Relaxed structures from a DFT study of an adatom of Se on free-standing monolayer InSe

They can include metastable forms and reference structures, such as a clean host or a free molecule. Learned potentials proposed many of the starting structures, and made any amorphous part.

A slab (In72Se73), relaxed in r2SCAN+rVV10:
145
Lattice="24.0428 0 0 -12.0214 20.8217 0 0 0 21" pbc="T T F"
Se 0.001 2.337 6.827
Se 20.035 2.337 6.825
Se 7.992 16.18 6.825
Se 12.043 16.18 6.826
Se -9.997 19.652 6.828
Se 5.989 19.652 6.826
Se 4.004 2.311 6.866
Se 8.014 2.312 6.855
Se 12.021 2.312 6.855
Se 16.031 2.311 6.866
Se -2.004 5.779 6.872
Se 2.005 5.788 6.855
Se 6.01 5.783 6.855
Se 10.018 5.783 6.856
Se 14.025 5.783 6.855
Se 18.031 5.788 6.855
Se -4.007 9.254 6.859
Se -0.001 9.254 6.859
Se 4.006 9.254 6.858
Se 8.014 9.253 6.855
Se 12.021 9.253 6.855
Se 16.029 9.254 6.858
Se -6.01 12.724 6.859
Se -2.004 12.724 6.86
Se 2.002 12.724 6.859
Se 6.006 12.719 6.855
Se 10.018 12.727 6.866
Se 14.029 12.72 6.855
Se -8.018 16.195 6.873
Se -4.007 16.193 6.859
Se -0.001 16.192 6.859
Se 4.01 16.195 6.872
Se -6.006 19.662 6.855
Se -2.004 19.662 6.858
Se 1.998 19.662 6.854
Se 10.017 19.665 6.907
In 0.043 0.024 8.092
In 8.015 0 8.133
In 12.02 0 8.132
In 19.99 0.025 8.091
In 1.999 3.477 8.133
In 6.013 3.471 8.132
In 10.017 3.469 8.131
In 14.022 3.471 8.132
In 18.036 3.477 8.132
In 22.039 3.459 8.136
In 0.003 6.942 8.136
In 4.008 6.941 8.133
In 8.014 6.94 8.131
In 12.021 6.94 8.131
In 16.027 6.941 8.132
In 20.032 6.942 8.136
In -6.01 10.41 8.135
In -2.004 10.41 8.136
In 2.002 10.41 8.135
In 6.01 10.408 8.133
In 10.018 10.407 8.133
In 14.025 10.408 8.133
In -4.007 13.88 8.136
In -0.001 13.88 8.136
In 4.006 13.875 8.136
In 8.005 13.88 8.133
In 12.03 13.88 8.133
In 16.029 13.876 8.137
In -2.004 17.35 8.135
In 10.017 17.299 8.087
In -6.007 17.352 8.137
In 1.999 17.352 8.136
In 6.019 17.356 8.136
In 14.016 17.356 8.138
In -8.01 20.814 8.133
In 4.002 20.813 8.132
In 8.016 0.001 10.918
In 12.02 0.001 10.917
In 0.14 0.081 10.873
In 19.894 0.081 10.871
In 22.038 3.448 10.928
In 1.996 3.478 10.921
In 6.012 3.471 10.916
In 10.018 3.47 10.917
In 14.023 3.47 10.915
In 18.039 3.477 10.92
In -4.009 6.94 10.92
In 0.001 6.94 10.92
In 4.009 6.941 10.917
In 8.014 6.94 10.917
In 12.021 6.94 10.916
In 16.026 6.941 10.917
In -6.011 10.411 10.92
In -2.004 10.41 10.921
In 2.002 10.411 10.92
In 6.011 10.408 10.918
In 10.017 10.409 10.916
In 14.024 10.408 10.917
In -8.015 13.879 10.921
In -4.008 13.881 10.921
In 0 13.881 10.921
In 4.007 13.879 10.92
In 8.004 13.884 10.921
In 12.031 13.884 10.922
In 10.017 17.186 10.867
In -6.011 17.352 10.921
In -2.004 17.35 10.921
In 2.002 17.352 10.92
In 6.03 17.362 10.928
In 14.004 17.361 10.93
In -8.012 20.811 10.922
In 4.005 20.81 10.921
Se 10.017 19.662 11.903
Se 0.006 2.322 12.229
Se 4.005 2.312 12.182
Se 8.014 2.314 12.193
Se 12.021 2.314 12.193
Se 16.03 2.312 12.181
Se 20.029 2.321 12.229
Se -2.004 5.774 12.185
Se 2.006 5.788 12.197
Se 6.011 5.783 12.193
Se 10.017 5.783 12.191
Se 14.024 5.783 12.192
Se 18.029 5.788 12.196
Se -4.007 9.253 12.196
Se -0.001 9.253 12.196
Se 4.007 9.254 12.193
Se 8.014 9.253 12.193
Se 12.02 9.253 12.193
Se 16.028 9.253 12.193
Se -6.011 12.724 12.196
Se -2.004 12.724 12.196
Se 2.003 12.725 12.196
Se 6.008 12.719 12.196
Se 10.017 12.727 12.182
Se 14.027 12.719 12.197
Se -8.023 16.199 12.186
Se -4.008 16.194 12.196
Se 0 16.194 12.196
Se 4.015 16.199 12.185
Se 8.01 16.186 12.229
Se 12.023 16.185 12.229
Se -10.008 19.666 12.23
Se -6.005 19.665 12.197
Se -2.004 19.665 12.193
Se 1.998 19.665 12.196
Se 6 19.665 12.229
Se 10.011 19.653 14.175

A slab (In72Se73, net moment 2 μB), relaxed in r2SCAN+rVV10:
145
Lattice="24.0428 0 0 -12.0214 20.8217 0 0 0 21" pbc="T T F"
Se 4.007 2.317 6.743
Se 8.014 2.313 6.743
Se 12.023 2.313 6.743
Se 16.031 2.313 6.746
Se 20.038 2.32 6.746
Se 2.003 5.783 6.748
Se 6.011 5.785 6.745
Se 10.018 5.785 6.743
Se 14.026 5.784 6.745
Se 18.033 5.784 6.747
Se -4.008 9.254 6.749
Se -0.001 9.253 6.749
Se 4.006 9.254 6.747
Se 8.013 9.255 6.745
Se 12.022 9.256 6.747
Se 16.029 9.254 6.747
Se -2.005 12.724 6.749
Se 2.002 12.723 6.747
Se 6.01 12.725 6.749
Se 10.011 12.724 6.744
Se 14.031 12.723 6.746
Se -4.008 16.194 6.749
Se -0.001 16.193 6.746
Se 4.006 16.193 6.746
Se 8.01 16.192 6.739
Se -10.013 19.667 6.746
Se -6.007 19.662 6.744
Se -2.002 19.664 6.744
Se 2.004 19.664 6.743
Se 6.007 19.66 6.742
Se 0.001 2.31 6.756
Se -2.003 5.782 6.752
Se -6.013 12.726 6.753
Se -8.017 16.197 6.758
Se 12.029 16.199 6.763
Se 10.025 19.669 6.759
In 0.013 -0.002 8.035
In 4.015 0.005 8.021
In 8.016 0 8.02
In 12.022 0 8.019
In 16.027 -0.001 8.02
In 20.029 0.003 8.011
In -2.001 3.47 8.029
In 2.007 3.471 8.026
In 6.011 3.471 8.02
In 10.018 3.47 8.018
In 14.025 3.47 8.02
In 18.032 3.472 8.024
In -4.007 6.94 8.025
In 0.001 6.94 8.026
In 4.007 6.94 8.022
In 8.014 6.94 8.02
In 12.021 6.94 8.02
In 16.029 6.941 8.022
In -6.011 10.411 8.025
In -2.004 10.411 8.025
In 2.003 10.41 8.024
In 6.01 10.41 8.023
In 10.016 10.409 8.022
In 14.026 10.41 8.023
In -8.014 13.883 8.031
In -4.007 13.882 8.026
In -0.001 13.88 8.023
In 4.005 13.88 8.024
In 8.011 13.882 8.026
In 12.021 13.873 8.012
In 6.01 17.348 8.022
In 10.01 17.348 8.016
In -10.011 17.364 8.04
In -6.009 17.353 8.028
In -2.004 17.352 8.022
In 2.002 17.351 8.021
In 0.029 0.004 10.823
In 8.014 0 10.806
In 12.02 0 10.805
In 16.024 -0.001 10.806
In 20.014 0.011 10.8
In -2.002 3.466 10.815
In 2.009 3.471 10.813
In 6.011 3.47 10.806
In 10.018 3.47 10.804
In 14.025 3.47 10.806
In 18.03 3.472 10.81
In -4.007 6.94 10.811
In 0 6.939 10.811
In 4.007 6.941 10.808
In 8.014 6.939 10.806
In 12.021 6.94 10.806
In 16.029 6.94 10.808
In -6.011 10.411 10.811
In -2.004 10.411 10.811
In 2.003 10.41 10.81
In 6.01 10.409 10.809
In 10.015 10.408 10.808
In 14.026 10.408 10.81
In -8.017 13.885 10.817
In -4.008 13.882 10.812
In -0.001 13.88 10.809
In 4.005 13.879 10.809
In 8.009 13.887 10.813
In 12.02 13.854 10.802
In 6.013 17.345 10.809
In 9.988 17.333 10.799
In -10.002 17.375 10.827
In -6.008 17.354 10.814
In -2.003 17.351 10.808
In 2.003 17.351 10.807
In -8.018 20.819 10.805
Se 0.004 2.316 12.093
Se 4.012 2.314 12.083
Se 8.016 2.314 12.08
Se 12.021 2.313 12.08
Se 16.027 2.312 12.082
Se 20.032 2.314 12.089
Se -2.004 5.782 12.087
Se 2.005 5.785 12.086
Se 6.011 5.783 12.082
Se 10.018 5.783 12.081
Se 14.025 5.783 12.082
Se 18.031 5.784 12.086
Se -4.008 9.254 12.086
Se -0.001 9.253 12.086
Se 4.007 9.254 12.085
Se 8.013 9.251 12.084
Se 12.02 9.253 12.083
Se 16.028 9.252 12.086
Se -6.012 12.725 12.087
Se -2.004 12.724 12.086
Se 2.002 12.723 12.086
Se 6.009 12.723 12.085
Se 10.013 12.72 12.085
Se 14.024 12.72 12.091
Se -8.009 16.196 12.096
Se -4.004 16.195 12.087
Se 0.001 16.195 12.083
Se 4.006 16.194 12.083
Se 8.01 16.192 12.105
Se 12.018 16.2 12.075
Se -10.002 19.675 12.115
Se -6.008 19.669 12.083
Se -2.003 19.666 12.082
Se 2.001 19.665 12.083
Se 6.006 19.662 12.082
Se 10.024 19.658 12.073
Se 11.237 18.061 14.261

A slab (In72Se73, charge +1, net moment 1 μB), relaxed in r2SCAN+rVV10:
145
Lattice="24.0428 0 0 -12.0214 20.8217 0 0 0 21" pbc="T T F"
Se 9.988 12.705 6.922
Se 14.056 12.705 6.922
Se -7.971 16.182 6.904
Se 7.975 16.182 6.907
Se -10.006 19.707 6.906
Se 10.009 19.706 6.908
Se 0.001 2.323 6.959
Se 4.014 2.327 6.954
Se 8.018 2.318 6.957
Se 12.022 2.316 6.96
Se 16.027 2.318 6.958
Se 20.031 2.325 6.955
Se -2.003 5.788 6.958
Se 2.004 5.788 6.958
Se 6.011 5.788 6.96
Se 10.019 5.785 6.96
Se 14.026 5.785 6.96
Se 18.033 5.788 6.96
Se -4.004 9.253 6.959
Se 0.001 9.254 6.959
Se 4.005 9.253 6.959
Se 8.01 9.25 6.96
Se 12.023 9.255 6.969
Se 16.033 9.25 6.962
Se -6.001 12.721 6.962
Se -1.999 12.722 6.958
Se 2.001 12.722 6.958
Se 6.002 12.72 6.962
Se -3.992 16.193 6.952
Se 0.001 16.193 6.957
Se 3.995 16.193 6.952
Se 12.025 16.212 6.976
Se -6.004 19.669 6.962
Se -2 19.667 6.956
Se 2.002 19.667 6.956
Se 6.007 19.669 6.963
In 12.023 13.842 8.11
In -9.952 17.389 8.122
In 9.959 17.386 8.12
In 0.002 0.006 8.205
In 4.019 0.021 8.223
In 8.028 0.009 8.234
In 12.022 0.004 8.235
In 16.017 0.008 8.234
In 20.025 0.019 8.225
In -2.008 3.48 8.233
In 2.01 3.48 8.233
In 6.02 3.478 8.235
In 10.021 3.471 8.237
In 14.023 3.471 8.237
In 18.025 3.477 8.236
In -4.005 6.941 8.238
In 0.001 6.943 8.236
In 4.007 6.941 8.237
In 8.015 6.934 8.238
In 12.022 6.93 8.239
In 16.03 6.934 8.238
In -6.002 10.403 8.236
In -2 10.409 8.236
In 2.001 10.409 8.236
In 6.003 10.403 8.236
In 10.01 10.396 8.232
In 14.034 10.397 8.234
In -8.001 13.885 8.213
In -3.993 13.882 8.233
In 0 13.881 8.236
In 3.994 13.882 8.233
In 8.001 13.884 8.214
In -5.985 17.352 8.222
In -1.993 17.357 8.233
In 1.996 17.357 8.233
In 5.988 17.352 8.223
In 12.018 13.591 10.889
In -9.75 17.48 10.894
In 9.748 17.477 10.894
In 4.031 0.035 11.014
In 8.03 0.009 11.019
In 12.022 0.004 11.022
In 16.015 0.009 11.02
In 20.014 0.033 11.017
In -2.005 3.476 11.018
In 2.007 3.476 11.017
In 6.021 3.478 11.021
In 10.021 3.47 11.023
In 14.023 3.47 11.024
In 18.023 3.478 11.022
In -4.004 6.94 11.024
In 0.001 6.942 11.022
In 4.005 6.939 11.024
In 8.013 6.93 11.023
In 12.022 6.926 11.024
In 16.031 6.93 11.024
In -6.001 10.404 11.02
In -2 10.409 11.022
In 2.001 10.408 11.022
In 6.002 10.403 11.02
In 9.999 10.376 11.023
In 14.043 10.377 11.025
In -8.005 13.885 11
In -3.996 13.88 11.018
In 0 13.88 11.022
In 3.995 13.879 11.018
In 8.003 13.882 11.001
In -5.964 17.352 11.013
In -1.99 17.357 11.019
In 1.992 17.357 11.019
In 5.965 17.352 11.014
In -12.02 20.817 10.992
Se 12.025 16.226 11.815
Se 0.001 2.294 12.279
Se 4.011 2.325 12.301
Se 8.016 2.316 12.301
Se 12.022 2.315 12.301
Se 16.028 2.316 12.302
Se 20.033 2.324 12.302
Se -2 5.781 12.3
Se 2.002 5.781 12.3
Se 6.009 5.785 12.303
Se 10.017 5.784 12.303
Se 14.026 5.783 12.304
Se 18.035 5.785 12.303
Se 8.005 9.248 12.305
Se 16.038 9.248 12.305
Se -4.004 9.254 12.302
Se 0 9.252 12.301
Se 4.005 9.254 12.301
Se 12.021 9.254 12.294
Se -6.018 12.73 12.284
Se -2.003 12.722 12.3
Se 2.003 12.722 12.3
Se 6.017 12.729 12.285
Se 10.009 12.72 12.3
Se 14.032 12.722 12.299
Se -7.987 16.192 12.308
Se -3.991 16.192 12.301
Se 0.001 16.193 12.301
Se 3.992 16.191 12.302
Se 7.988 16.19 12.309
Se -10.009 19.67 12.29
Se -6.007 19.665 12.283
Se -2.001 19.666 12.3
Se 2.002 19.666 12.3
Se 6.008 19.665 12.285
Se 10.012 19.667 12.29
Se 12.029 16.03 14.096

A slab (In72Se73, charge +1, net moment 1 μB), relaxed in r2SCAN+rVV10:
145
Lattice="24.0428 0 0 -12.0214 20.8217 0 0 0 21" pbc="T T F"
Se 8.004 2.329 7.314
Se 12.007 2.321 7.3
Se 16.009 2.322 7.289
Se 20.009 2.333 7.279
Se -2.003 5.798 7.309
Se 2.009 5.77 7.347
Se 10.007 5.795 7.317
Se 14.007 5.799 7.295
Se 18.018 5.802 7.291
Se 0.016 9.243 7.323
Se 4.018 9.245 7.333
Se -3.999 9.262 7.288
Se 8.016 9.257 7.339
Se 12.01 9.266 7.32
Se 16.018 9.27 7.301
Se -5.989 12.721 7.285
Se -1.982 12.715 7.306
Se 2.024 12.715 7.317
Se 6.027 12.724 7.334
Se 14.009 12.733 7.318
Se -3.982 16.183 7.301
Se 0.021 16.185 7.306
Se 4.026 16.19 7.321
Se 8.031 16.201 7.346
Se -1.986 19.652 7.282
Se 2.004 19.658 7.285
Se 6 19.662 7.306
Se -0.008 2.304 7.413
Se 4.004 2.294 7.385
Se 6.006 5.771 7.354
Se 10.03 12.741 7.354
Se -8.002 16.197 7.359
Se 12.04 16.215 7.39
Se -10.019 19.668 7.397
Se -6.002 19.658 7.36
Se 10.023 19.681 7.405
In 8.065 0.013 8.563
In 12.032 0.002 8.562
In 16.009 0.011 8.565
In 19.985 0.04 8.576
In 2.011 3.485 8.644
In 6.024 3.468 8.636
In 10.017 3.483 8.588
In 14.01 3.486 8.568
In 18.001 3.491 8.564
In 21.981 3.498 8.581
In -0.001 6.94 8.607
In 4.01 6.944 8.623
In 8.015 6.944 8.613
In 12.013 6.95 8.589
In 16.01 6.953 8.57
In 20.02 6.957 8.568
In -6.005 10.407 8.566
In -1.996 10.403 8.583
In 2.014 10.408 8.602
In 6.014 10.412 8.613
In 10.018 10.415 8.615
In 14.017 10.412 8.591
In 16.046 13.84 8.566
In -3.986 13.866 8.578
In 0.019 13.873 8.586
In 4.017 13.878 8.601
In 8.015 13.882 8.622
In 12.031 13.878 8.638
In -9.989 17.348 8.635
In -5.961 17.324 8.601
In -1.977 17.346 8.577
In 10.01 17.346 8.643
In 2.017 17.354 8.581
In 6.012 17.357 8.604
In -7.995 20.805 8.628
In -12.012 20.816 8.657
In 8.146 0.023 11.339
In 12.047 0.005 11.348
In 16.076 13.767 11.342
In 15.982 0.018 11.35
In 19.879 0.072 11.355
In 23.828 0.119 11.439
In 2 3.483 11.422
In 6.015 3.458 11.424
In 10.018 3.489 11.375
In 14.001 3.492 11.353
In 17.973 3.507 11.351
In 21.9 3.572 11.36
In -0.006 6.939 11.394
In 4.007 6.944 11.408
In 8.013 6.942 11.4
In 12.011 6.952 11.376
In 16.001 6.957 11.355
In 20.001 6.977 11.354
In -6 10.393 11.351
In -1.993 10.398 11.369
In 2.015 10.408 11.388
In 6.013 10.412 11.399
In 10.018 10.419 11.401
In 14.014 10.41 11.378
In -3.972 13.851 11.365
In 0.025 13.87 11.371
In 4.017 13.877 11.387
In 8.013 13.883 11.407
In 12.035 13.893 11.428
In -9.913 17.208 11.425
In -5.91 17.296 11.377
In -1.957 17.342 11.364
In 2.022 17.353 11.366
In 6.008 17.361 11.391
In 10.001 17.355 11.421
In -7.825 20.812 11.417
Se 12.016 2.314 12.633
Se 15.994 2.328 12.631
Se -0.119 2.463 12.648
Se 14.014 5.794 12.644
Se 18.006 5.81 12.631
Se -4.008 9.264 12.65
Se 16.029 9.264 12.636
Se -1.975 12.707 12.647
Se 0.031 16.184 12.645
Se -5.825 19.629 12.649
Se 1.997 19.665 12.648
Se 3.989 2.27 12.708
Se 8.034 2.301 12.667
Se 19.958 2.359 12.664
Se -2.05 5.842 12.663
Se 1.999 5.788 12.689
Se 6.007 5.772 12.681
Se 10.02 5.788 12.667
Se 0.007 9.251 12.658
Se 4.012 9.254 12.679
Se 8.016 9.256 12.676
Se 12.022 9.258 12.667
Se -5.967 12.687 12.652
Se 2.017 12.719 12.662
Se 6.015 12.724 12.677
Se 10.027 12.739 12.684
Se 14.048 12.723 12.669
Se -7.889 16.064 12.653
Se -3.932 16.155 12.662
Se 4.013 16.195 12.657
Se 8.007 16.2 12.688
Se 12.048 16.245 12.707
Se -1.943 19.652 12.652
Se 5.936 19.68 12.66
Se 9.821 19.697 12.654
Se -9.112 19.157 13.207
Se -11.046 20.279 13.721

A slab (In72Se73, charge +2), relaxed in HSE06:
145
Lattice="24.2335 0 0 -12.1167 20.9868 0 0 0 21" pbc="T T F"
Se -9.979 19.752 7.101
Se -0.027 2.402 7.19
Se 20.123 2.373 7.185
Se 10.026 19.809 7.213
Se 4.038 2.339 7.331
Se 8.068 2.334 7.304
Se 12.091 2.331 7.291
Se 16.108 2.333 7.264
Se 6.053 5.838 7.332
Se 10.081 5.838 7.313
Se 14.112 5.844 7.286
Se -2.03 5.88 7.264
Se 18.149 5.871 7.262
Se -4.039 9.345 7.299
Se 0.01 9.329 7.326
Se 8.069 9.334 7.341
Se 12.101 9.339 7.314
Se 16.143 9.351 7.292
Se -6.049 12.823 7.298
Se -2.003 12.819 7.312
Se 2.034 12.818 7.338
Se 10.088 12.827 7.338
Se 14.128 12.834 7.308
Se -8.046 16.296 7.277
Se -4.012 16.307 7.291
Se 0.014 16.312 7.312
Se 4.044 16.313 7.329
Se 12.109 16.32 7.338
Se -6.017 19.806 7.272
Se -2.012 19.813 7.297
Se 2.005 19.811 7.3
Se 6.01 19.804 7.266
Se 2.023 5.829 7.38
Se 4.041 9.323 7.351
Se 6.064 12.827 7.353
Se 8.081 16.321 7.384
In -12.046 20.954 8.13
In 20.119 0.056 8.424
In 22.134 3.532 8.418
In 16.117 0.014 8.539
In 1.986 3.47 8.506
In 14.098 3.515 8.537
In 18.101 3.541 8.486
In 16.122 7.02 8.537
In 20.162 7.022 8.537
In -10.048 17.477 8.493
In -6.024 17.47 8.532
In 10.104 17.526 8.52
In -8.04 20.951 8.488
In 8.103 0 8.551
In 12.109 0.005 8.555
In 6.087 3.514 8.577
In 10.091 3.506 8.56
In -0.024 7.017 8.575
In 4.066 7.01 8.614
In 8.082 7.002 8.588
In 12.103 7.004 8.562
In -2.02 10.498 8.571
In 2.022 10.495 8.6
In 6.06 10.493 8.608
In 10.094 10.486 8.591
In 14.126 10.495 8.562
In 18.167 10.498 8.556
In -8.065 13.97 8.555
In -4.026 13.982 8.558
In 0.006 13.988 8.579
In 4.038 13.988 8.602
In 8.079 13.961 8.618
In 12.117 13.958 8.583
In -2.005 17.483 8.558
In 2.015 17.487 8.572
In 6.029 17.5 8.58
In -11.803 20.819 10.885
In 19.988 0.165 11.217
In 21.974 3.59 11.213
In 16.112 0.018 11.344
In 14.094 3.517 11.338
In 2.248 3.568 11.342
In 18.055 3.569 11.288
In 16.118 7.023 11.338
In 20.156 7.024 11.342
In -10.031 17.446 11.3
In -6.017 17.465 11.332
In -8.005 20.949 11.296
In 12.114 0.005 11.357
In 6.131 3.514 11.378
In 10.104 3.504 11.363
In -0.018 6.994 11.37
In 4.077 7.016 11.415
In 8.089 7.001 11.391
In 12.106 7.001 11.364
In -2.018 10.491 11.372
In 2.018 10.492 11.4
In 6.06 10.491 11.411
In 10.098 10.48 11.394
In 14.134 10.483 11.365
In 18.169 10.494 11.358
In 8.077 13.947 11.42
In 12.14 13.921 11.385
In -8.058 13.966 11.355
In -4.023 13.979 11.359
In 0.006 13.988 11.379
In 4.039 13.993 11.402
In 10.149 17.253 11.357
In -2.001 17.482 11.359
In 2.022 17.489 11.373
In 6.05 17.505 11.375
In -4.006 20.983 11.351
Se -0.174 2.145 12.307
Se 10.176 20.07 12.294
Se -10.081 19.814 12.538
Se 4.092 2.277 12.618
Se 8.099 2.315 12.634
Se 12.111 2.332 12.618
Se 16.121 2.351 12.59
Se 20.086 2.397 12.572
Se -2.051 5.8 12.594
Se 2.01 5.804 12.644
Se 10.101 5.825 12.633
Se 14.127 5.835 12.608
Se 18.142 5.851 12.59
Se -4.044 9.324 12.619
Se -0.007 9.303 12.64
Se 12.122 9.325 12.635
Se 16.153 9.332 12.619
Se -6.046 12.82 12.62
Se -2.013 12.816 12.629
Se 14.163 12.813 12.638
Se -8.053 16.318 12.594
Se -4.023 16.314 12.613
Se 0.01 16.322 12.629
Se 4.055 16.341 12.642
Se 12.194 16.303 12.628
Se -6.04 19.803 12.592
Se -2.009 19.813 12.618
Se 2.019 19.827 12.62
Se 6.067 19.864 12.601
Se 6.072 5.819 12.663
Se 4.034 9.327 12.674
Se 8.08 9.325 12.658
Se 2.02 12.824 12.65
Se 6.054 12.826 12.676
Se 10.113 12.818 12.667
Se 8.09 16.34 12.653
Se 23.139 0.629 13.899

A slab (In72Se73, charge +1, net moment 1 μB), relaxed in HSE06:
145
Lattice="24.2335 0 0 -12.1167 20.9868 0 0 0 21" pbc="T T F"
Se 0 2.338 6.917
Se 4.044 2.341 6.913
Se 8.081 2.334 6.914
Se 12.117 2.333 6.915
Se 16.154 2.334 6.914
Se 20.19 2.34 6.913
Se -2.019 5.831 6.916
Se 2.02 5.831 6.916
Se 6.058 5.832 6.916
Se 10.097 5.829 6.916
Se 14.137 5.829 6.916
Se 18.176 5.831 6.916
Se -4.037 9.325 6.917
Se 0 9.326 6.916
Se 4.037 9.325 6.917
Se 8.074 9.322 6.917
Se 12.117 9.324 6.921
Se 16.16 9.323 6.917
Se -6.051 12.821 6.92
Se -2.017 12.822 6.916
Se 2.017 12.822 6.916
Se 6.051 12.821 6.919
Se 10.072 12.807 6.892
Se 14.162 12.807 6.892
Se -8.043 16.313 6.88
Se -4.027 16.321 6.912
Se 0 16.32 6.914
Se 4.028 16.321 6.913
Se 8.045 16.312 6.881
Se 12.119 16.337 6.938
Se -6.052 19.824 6.917
Se -2.016 19.822 6.913
Se 2.017 19.822 6.913
Se 6.053 19.823 6.918
Se -10.087 19.853 6.882
Se 10.088 19.852 6.884
In 0.001 0.009 8.149
In 12.117 13.957 8.061
In -10.043 17.518 8.079
In 10.047 17.516 8.077
In 4.055 0.018 8.162
In 8.091 0.007 8.169
In 12.117 0.003 8.17
In 16.143 0.007 8.17
In 20.179 0.018 8.164
In -2.024 3.505 8.17
In 2.025 3.506 8.169
In 6.067 3.503 8.17
In 10.1 3.497 8.171
In 14.134 3.497 8.171
In 18.167 3.503 8.171
In -4.038 6.995 8.173
In 0 6.997 8.172
In 4.039 6.995 8.173
In 8.078 6.987 8.172
In 12.117 6.983 8.172
In 16.156 6.987 8.172
In -6.052 10.484 8.172
In -2.017 10.491 8.172
In 2.017 10.491 8.172
In 6.052 10.484 8.171
In 10.091 10.472 8.168
In 14.143 10.473 8.168
In -8.063 13.991 8.154
In -4.026 13.991 8.17
In 0 13.991 8.172
In 4.027 13.991 8.17
In 8.063 13.99 8.155
In -6.033 17.493 8.161
In -2.01 17.493 8.169
In 2.011 17.493 8.169
In 6.034 17.493 8.162
In 0.001 0.002 10.948
In 12.114 13.708 10.855
In -9.843 17.612 10.869
In 9.841 17.61 10.868
In 4.07 0.036 10.967
In 8.094 0.009 10.969
In 12.117 0.004 10.97
In 16.14 0.008 10.969
In 20.164 0.035 10.968
In -2.022 3.503 10.969
In 2.023 3.503 10.969
In 6.069 3.505 10.97
In 10.101 3.496 10.972
In 14.133 3.496 10.972
In 18.165 3.505 10.971
In -4.037 6.994 10.973
In 0 6.996 10.972
In 4.038 6.993 10.973
In 8.076 6.982 10.972
In 12.117 6.978 10.972
In 16.158 6.983 10.972
In 10.08 10.448 10.972
In 14.153 10.449 10.973
In -6.05 10.485 10.971
In -2.016 10.49 10.972
In 2.016 10.49 10.972
In 6.05 10.484 10.97
In -8.063 13.99 10.955
In -4.028 13.989 10.97
In 0 13.99 10.972
In 4.027 13.989 10.97
In 8.063 13.989 10.955
In -6.007 17.495 10.966
In -2.006 17.494 10.969
In 2.006 17.494 10.969
In 6.008 17.494 10.967
Se 12.121 16.354 11.836
Se 0 2.317 12.213
Se 4.044 2.344 12.231
Se 8.08 2.334 12.228
Se 12.117 2.332 12.228
Se 16.154 2.333 12.229
Se 20.19 2.343 12.231
Se -2.017 5.827 12.228
Se 2.018 5.827 12.228
Se 6.057 5.83 12.231
Se 10.097 5.827 12.23
Se 14.137 5.827 12.23
Se 18.177 5.83 12.231
Se -4.037 9.326 12.229
Se 0 9.325 12.229
Se 4.037 9.326 12.229
Se 8.068 9.317 12.233
Se 12.117 9.32 12.225
Se 16.166 9.318 12.234
Se -6.062 12.827 12.218
Se -2.019 12.822 12.228
Se 2.018 12.822 12.228
Se 6.061 12.826 12.218
Se 10.085 12.81 12.228
Se 14.146 12.811 12.227
Se -8.042 16.319 12.238
Se -4.021 16.32 12.231
Se 0 16.32 12.23
Se 4.022 16.319 12.231
Se 8.043 16.318 12.239
Se -10.083 19.835 12.223
Se -6.05 19.823 12.219
Se -2.016 19.821 12.228
Se 2.016 19.821 12.228
Se 6.051 19.823 12.22
Se 10.085 19.833 12.222
Se 12.115 16.197 14.121
